Relaxed crystal structures

BiInO2 (Imma), relaxed in r2SCAN+rVV10:
{"group": "Imma", "cell": {"a": 5.423, "b": 5.519, "c": 9.839}, "sites": [["Bi", "4e", 0, 0.25, 0.1387], ["In", "4e", 0, 0.25, 0.617], ["O", "8g", 0.25, 0.0046, 0.25]]}

KBaBiO4 (P4/nmm), relaxed in r2SCAN+rVV10:
{"group": "P4/nmm", "origin": 2, "cell": {"a": 4.239, "c": 13.357}, "sites": [["K", "2c", 0.25, 0.25, 0.9064], ["Ba", "2c", 0.25, 0.25, 0.6038], ["Bi", "2c", 0.25, 0.25, 0.2473], ["O", "2c", 0.25, 0.25, 0.0988], ["O", "2c", 0.25, 0.25, 0.4063], ["O", "4f", 0.75, 0.25, 0.265]]}

Bi2Ga4O9 (Pbam), relaxed in r2SCAN+rVV10:
{"group": "Pbam", "cell": {"a": 7.914, "b": 8.276, "c": 5.886}, "sites": [["Bi", "4g", 0.1712, 0.3316, 0], ["Ga", "4e", 0, 0, 0.2576], ["Ga", "4h", 0.1492, 0.6646, 0.5], ["O", "2d", 0, 0.5, 0.5], ["O", "4g", 0.1482, 0.0695, 0], ["O", "4h", 0.1311, 0.0946, 0.5], ["O", "8i", 0.1311, 0.7937, 0.2421]]}
